Relaxed structures: P63mc InN(11-20) on I-42d AgAlSe2(101)

2 cells of InN(11-20) on 2 of AgAlSe2(101), with [0001] along [010]; the film is strained by +4.4% and +1.2% in the plane and −2.0% along its normal. The learned potential PET-MAD placed the film on the substrate, for up to three pairs of terminations. DFT then relaxed up to 6 Å on each side of the interface, with the rest of the substrate held and the rest of the film rigid, and the same atoms of each slab alone.

The interface (16 Ag, 16 Al, 52 In, 52 N and 32 Se atoms), relaxed in r2SCAN+rVV10:
168
Lattice="5.9761 0 0 0 12.4091 0 0 0 56" pbc="T T F"
Se 3.868 2.917 7.036
Se 0.88 9.122 7.036
Ag 5.735 1.438 7.631
Ag 2.747 7.642 7.631
Ag 5.642 4.197 8.409
Ag 2.654 10.402 8.409
Se 1.631 0.427 8.896
Se 4.619 6.631 8.896
Al 3.069 2.38 9.18
Al 0.081 8.584 9.18
Se 1.736 4.245 9.959
Se 4.724 10.45 9.959
Al 2.989 6.187 10.603
Al 0.001 12.392 10.603
Se 4.474 1.778 11.058
Se 1.486 7.982 11.058
Ag 0 3.775 11.904
Ag 2.988 9.979 11.904
Se 4.264 5.686 12.559
Se 1.276 11.89 12.559
Ag 2.988 1.392 13.213
Ag 0 7.597 13.213
Se 1.494 3.408 14.059
Se 4.482 9.613 14.059
Al 2.988 5.214 14.523
Al 0 11.418 14.523
Se 4.7 0.92 15.177
Se 1.712 7.125 15.177
Al 0 2.831 15.832
Al 2.988 9.036 15.832
Se 4.482 4.637 16.296
Se 1.494 10.842 16.296
Ag 2.988 0.448 17.141
Ag 0 6.653 17.141
Se 1.276 2.359 17.796
Se 4.264 8.564 17.796
Ag 2.988 4.27 18.451
Ag 0 10.475 18.451
Se 4.482 0.082 19.296
Se 1.494 6.286 19.296
Al 0 1.887 19.76
Al 2.988 8.092 19.76
Se 4.7 3.798 20.415
Se 1.712 10.003 20.415
Al 0 5.709 21.069
Al 2.988 11.914 21.069
Se 1.494 1.311 21.533
Se 4.482 7.515 21.533
Ag 2.961 3.323 22.378
Ag 0.389 9.29 22.651
Se 4.231 11.137 22.926
Se 1.428 5.388 22.961
Ag 5.761 0.76 23.522
Ag 2.821 7.539 23.647
Se 4.718 3.053 24.358
Al 0.248 4.779 24.913
Al 2.838 11.215 24.909
Se 1.46 9.189 25.2
Se 1.917 0.903 25.251
Se 4.64 6.583 25.565
Al 3.515 2.446 26.3
Se 4.766 11.184 26.311
Al 5.119 8.843 26.451
Se 1.739 4.096 26.662
N 4.413 2.126 27.917
In 0.649 2.087 28.134
In 3.928 6.414 28.216
N 4.869 8.424 28.225
In 3.625 0.091 28.352
N 1.547 0.213 28.364
N 1.864 6.503 28.411
In 1.042 8.339 28.529
In 3.758 3.208 29.788
N 4.678 5.213 29.831
N 1.556 3.2 29.866
In 0.92 5.255 29.865
In 3.935 9.481 29.938
N 4.605 11.517 29.997
In 0.814 11.557 29.988
N 1.737 9.578 30.061
In 0.832 2.198 31.639
N 4.58 2.205 31.57
In 3.864 6.287 31.611
N 4.655 8.34 31.639
N 1.615 0.179 31.734
In 3.802 0.165 31.708
N 1.653 6.305 31.665
In 0.894 8.34 31.702
N 1.632 3.227 33.385
In 3.846 3.217 33.385
In 0.857 5.268 33.385
N 4.62 5.258 33.385
N 1.632 9.431 33.385
In 3.846 9.422 33.385
In 0.857 11.472 33.385
N 4.62 11.463 33.385
N 1.632 0.124 35.119
In 3.846 0.115 35.12
In 0.857 2.165 35.119
N 4.62 2.156 35.12
N 1.632 6.329 35.119
In 3.846 6.32 35.12
In 0.857 8.37 35.119
N 4.62 8.361 35.12
N 1.632 3.227 36.854
In 3.846 3.217 36.855
In 0.857 5.268 36.854
N 4.62 5.258 36.855
N 1.632 9.431 36.854
In 3.846 9.422 36.855
In 0.857 11.472 36.854
N 4.62 11.463 36.855
N 1.632 0.124 38.588
In 3.846 0.115 38.589
In 0.857 2.165 38.588
N 4.62 2.156 38.589
N 1.632 6.329 38.588
In 3.846 6.32 38.589
In 0.857 8.37 38.588
N 4.62 8.361 38.589
N 1.632 3.227 40.323
In 3.846 3.217 40.324
In 0.857 5.268 40.323
N 4.62 5.258 40.324
N 1.632 9.431 40.323
In 3.846 9.422 40.324
In 0.857 11.472 40.323
N 4.62 11.463 40.324
N 1.632 0.124 42.057
In 3.846 0.115 42.058
In 0.857 2.165 42.057
N 4.62 2.156 42.058
N 1.632 6.329 42.057
In 3.846 6.32 42.058
In 0.857 8.37 42.057
N 4.62 8.361 42.058
N 1.632 3.227 43.792
In 3.846 3.217 43.793
In 0.857 5.268 43.792
N 4.62 5.258 43.793
N 1.632 9.431 43.792
In 3.846 9.422 43.793
In 0.857 11.472 43.792
N 4.62 11.463 43.793
N 1.623 0.112 45.533
In 3.838 0.125 45.493
In 0.85 2.154 45.491
N 4.611 2.167 45.534
N 1.623 6.316 45.533
In 3.838 6.329 45.493
In 0.85 8.358 45.491
N 4.611 8.372 45.534
N 1.636 3.216 47.266
In 3.845 3.25 47.303
In 0.857 5.233 47.304
N 4.625 5.267 47.267
N 1.636 9.421 47.266
In 3.845 9.454 47.303
In 0.857 11.438 47.304
N 4.625 11.472 47.267
In 3.703 0.333 48.741
In 0.713 1.941 48.736
In 3.703 6.537 48.741
In 0.713 8.146 48.736
N 1.668 0.108 48.968
N 4.652 2.167 48.968
N 1.668 6.313 48.968
N 4.652 8.371 48.968

The strained slab of P63mc InN(11-20) alone (52 In and 52 N atoms), relaxed in r2SCAN+rVV10:
104
Lattice="5.9761 0 0 0 12.4091 0 0 0 34.56" pbc="T T F"
N 1.657 0.118 6.898
N 4.645 2.169 6.899
N 1.657 6.322 6.898
N 4.645 8.374 6.899
In 3.7 0.329 7.117
In 0.712 1.959 7.118
In 3.7 6.533 7.117
In 0.712 8.163 7.118
N 1.64 3.225 8.604
In 3.846 3.249 8.567
In 0.858 5.243 8.566
N 4.628 5.267 8.604
N 1.64 9.43 8.604
In 3.846 9.454 8.567
In 0.858 11.447 8.566
N 4.628 11.472 8.604
N 1.628 0.116 10.344
N 4.617 2.173 10.344
N 1.629 6.321 10.344
N 4.617 8.377 10.344
In 3.843 0.129 10.368
In 0.855 2.16 10.368
In 3.843 6.333 10.368
In 0.855 8.364 10.368
N 1.636 3.231 12.077
In 3.85 3.222 12.078
In 0.861 5.272 12.077
N 4.625 5.263 12.078
N 1.636 9.436 12.077
In 3.85 9.426 12.078
In 0.861 11.476 12.077
N 4.625 11.467 12.078
N 1.636 0.129 13.812
In 3.85 0.12 13.813
In 0.861 2.17 13.812
N 4.625 2.16 13.812
N 1.636 6.333 13.812
In 3.85 6.324 13.813
In 0.861 8.374 13.812
N 4.625 8.365 13.812
N 1.636 3.231 15.546
In 3.85 3.222 15.547
In 0.861 5.272 15.546
N 4.625 5.263 15.547
N 1.636 9.436 15.546
In 3.85 9.426 15.547
In 0.861 11.476 15.546
N 4.625 11.467 15.547
N 1.636 0.129 17.281
In 3.85 0.12 17.282
In 0.861 2.17 17.281
N 4.625 2.16 17.281
N 1.636 6.333 17.281
In 3.85 6.324 17.282
In 0.861 8.374 17.281
N 4.625 8.365 17.281
N 1.636 3.231 19.015
In 3.85 3.222 19.016
In 0.861 5.272 19.015
N 4.625 5.263 19.016
N 1.636 9.436 19.015
In 3.85 9.426 19.016
In 0.861 11.476 19.015
N 4.625 11.467 19.016
In 0.861 2.17 20.75
In 0.861 8.374 20.75
N 1.636 0.129 20.75
In 3.85 0.12 20.751
N 4.625 2.16 20.751
N 1.636 6.333 20.75
In 3.85 6.324 20.751
N 4.625 8.365 20.751
N 1.636 3.231 22.485
In 3.85 3.222 22.485
In 0.861 5.272 22.484
N 4.625 5.263 22.485
N 1.636 9.436 22.485
In 3.85 9.426 22.485
In 0.861 11.476 22.484
N 4.625 11.467 22.485
N 1.627 0.116 24.226
In 3.843 0.129 24.185
In 0.854 2.158 24.184
N 4.615 2.172 24.227
N 1.627 6.321 24.226
In 3.843 6.334 24.185
In 0.854 8.363 24.184
N 4.615 8.377 24.227
N 1.64 3.221 25.959
In 3.849 3.254 25.995
In 0.861 5.238 25.996
N 4.629 5.272 25.96
N 1.64 9.425 25.959
In 3.849 9.459 25.995
In 0.861 11.442 25.996
N 4.629 11.476 25.96
In 3.708 0.337 27.433
In 0.717 1.946 27.428
In 3.708 6.542 27.433
In 0.717 8.15 27.428
N 1.672 0.113 27.661
N 4.657 2.171 27.661
N 1.672 6.317 27.661
N 4.657 8.376 27.661

The interface (16 Ag, 16 Al, 52 In, 52 N and 32 Se atoms), relaxed in r2SCAN+rVV10:
168
Lattice="5.9761 0 0 0 12.4091 0 0 0 56" pbc="T T F"
Se 1.581 0.528 6.994
Se 4.569 6.733 6.994
Se 1.657 4.367 7.817
Se 4.645 10.572 7.817
Al 2.615 2.254 8.102
Al 5.603 8.458 8.102
Al 3.016 6.144 8.654
Al 0.028 12.348 8.654
Se 4.627 1.885 9.241
Se 1.639 8.09 9.241
Ag 0.173 3.979 9.946
Ag 3.161 10.183 9.946
Se 4.255 5.691 10.673
Se 1.267 11.896 10.673
Ag 3 1.404 11.26
Ag 0.012 7.609 11.26
Se 1.494 3.408 12.163
Se 4.482 9.613 12.163
Al 2.988 5.214 12.627
Al 0 11.418 12.627
Se 4.7 0.92 13.282
Se 1.712 7.125 13.282
Al 0 2.831 13.936
Al 2.988 9.036 13.936
Se 4.482 4.637 14.4
Se 1.494 10.842 14.4
Ag 2.988 0.448 15.246
Ag 0 6.653 15.246
Se 1.276 2.359 15.9
Se 4.264 8.564 15.9
Ag 2.988 4.27 16.555
Ag 0 10.475 16.555
Se 4.482 0.082 17.401
Se 1.494 6.286 17.401
Al 0 1.887 17.864
Al 2.988 8.092 17.864
Se 4.7 3.798 18.519
Se 1.712 10.003 18.519
Al 0 5.709 19.174
Al 2.988 11.914 19.174
Se 1.494 1.311 19.638
Se 4.482 7.515 19.638
Ag 2.988 3.326 20.483
Ag 0 9.531 20.483
Se 1.276 5.237 21.138
Se 4.264 11.442 21.138
Ag 0.058 0.867 21.785
Ag 3.221 6.948 21.907
Se 1.598 8.993 22.519
Se 4.546 2.898 22.582
Al 0.053 4.698 23.124
Al 2.991 10.86 23.074
Se 1.621 0.303 23.801
Se 4.768 6.571 24.015
Al 3.084 2.107 24.301
Al 0.079 8.653 24.318
Se 4.662 10.514 24.704
Se 1.752 4.13 24.766
Ag 3.019 6.308 26.021
Se 4.272 1.49 26.251
Ag 5.876 3.474 26.342
Ag 0.856 0.471 26.4
Se 1.159 8.21 26.394
Ag 3.608 9.14 26.746
N 1.889 12.105 28.202
N 2.371 5.934 28.326
In 1.053 10.15 28.26
N 4.894 10.198 28.273
In 4.029 12.128 28.261
In 4.455 5.952 28.45
In 1.478 4.075 28.501
N 5.346 4.072 28.454
In 1.229 0.784 29.914
N 5.006 0.803 29.915
In 4.358 2.848 29.931
In 1.397 7.082 29.917
N 2.158 2.775 30.019
N 5.168 7.15 30.036
N 2.034 9.124 29.954
In 4.234 9.135 29.983
In 1.319 3.932 31.715
N 5.086 3.93 31.703
N 2.103 5.976 31.687
In 4.319 5.974 31.707
In 1.271 10.146 31.708
N 5.043 10.17 31.727
N 2.047 12.183 31.688
In 4.257 12.198 31.695
In 1.304 0.829 33.428
N 5.066 0.838 33.427
N 2.079 2.869 33.427
In 4.291 2.878 33.427
In 1.304 7.033 33.428
N 5.066 7.042 33.427
N 2.079 9.074 33.427
In 4.291 9.083 33.427
In 1.304 3.931 35.162
N 5.066 3.94 35.161
N 2.079 5.972 35.162
In 4.291 5.981 35.161
In 1.304 10.135 35.162
N 5.066 10.145 35.161
N 2.079 12.176 35.162
In 4.291 12.185 35.161
In 1.304 0.829 36.897
N 5.066 0.838 36.896
N 2.079 2.869 36.897
In 4.291 2.878 36.896
In 1.304 7.033 36.897
N 5.066 7.042 36.896
N 2.079 9.074 36.897
In 4.291 9.083 36.896
In 1.304 3.931 38.631
N 5.066 3.94 38.63
N 2.079 5.972 38.631
In 4.291 5.981 38.63
In 1.304 10.135 38.631
N 5.066 10.145 38.63
N 2.079 12.176 38.631
In 4.291 12.185 38.63
In 1.304 0.829 40.366
N 5.066 0.838 40.365
N 2.079 2.869 40.366
In 4.291 2.878 40.365
In 1.304 7.033 40.366
N 5.066 7.042 40.365
N 2.079 9.074 40.366
In 4.291 9.083 40.365
In 1.304 3.931 42.1
N 5.066 3.94 42.099
N 2.079 5.972 42.1
In 4.291 5.981 42.099
In 1.304 10.135 42.1
N 5.066 10.145 42.099
N 2.079 12.176 42.1
In 4.291 12.185 42.099
In 1.304 0.829 43.835
N 5.066 0.838 43.834
N 2.079 2.869 43.835
In 4.291 2.878 43.834
In 1.304 7.033 43.835
N 5.066 7.042 43.834
N 2.079 9.074 43.835
In 4.291 9.083 43.834
In 1.297 3.941 45.535
In 4.284 5.969 45.533
In 1.297 10.145 45.535
In 4.284 12.174 45.533
N 5.058 3.928 45.576
N 2.069 5.983 45.576
N 5.058 10.132 45.576
N 2.069 12.188 45.576
N 5.071 0.827 47.309
In 1.303 0.861 47.345
In 4.291 2.844 47.346
N 2.083 2.878 47.309
N 5.071 7.032 47.309
In 1.303 7.066 47.345
In 4.291 9.049 47.346
N 2.083 9.083 47.309
In 1.161 4.148 48.783
In 4.147 5.757 48.778
In 1.161 10.353 48.783
In 4.147 11.961 48.778
N 5.102 3.924 49.011
N 2.111 5.982 49.011
N 5.102 10.128 49.011
N 2.111 12.187 49.011
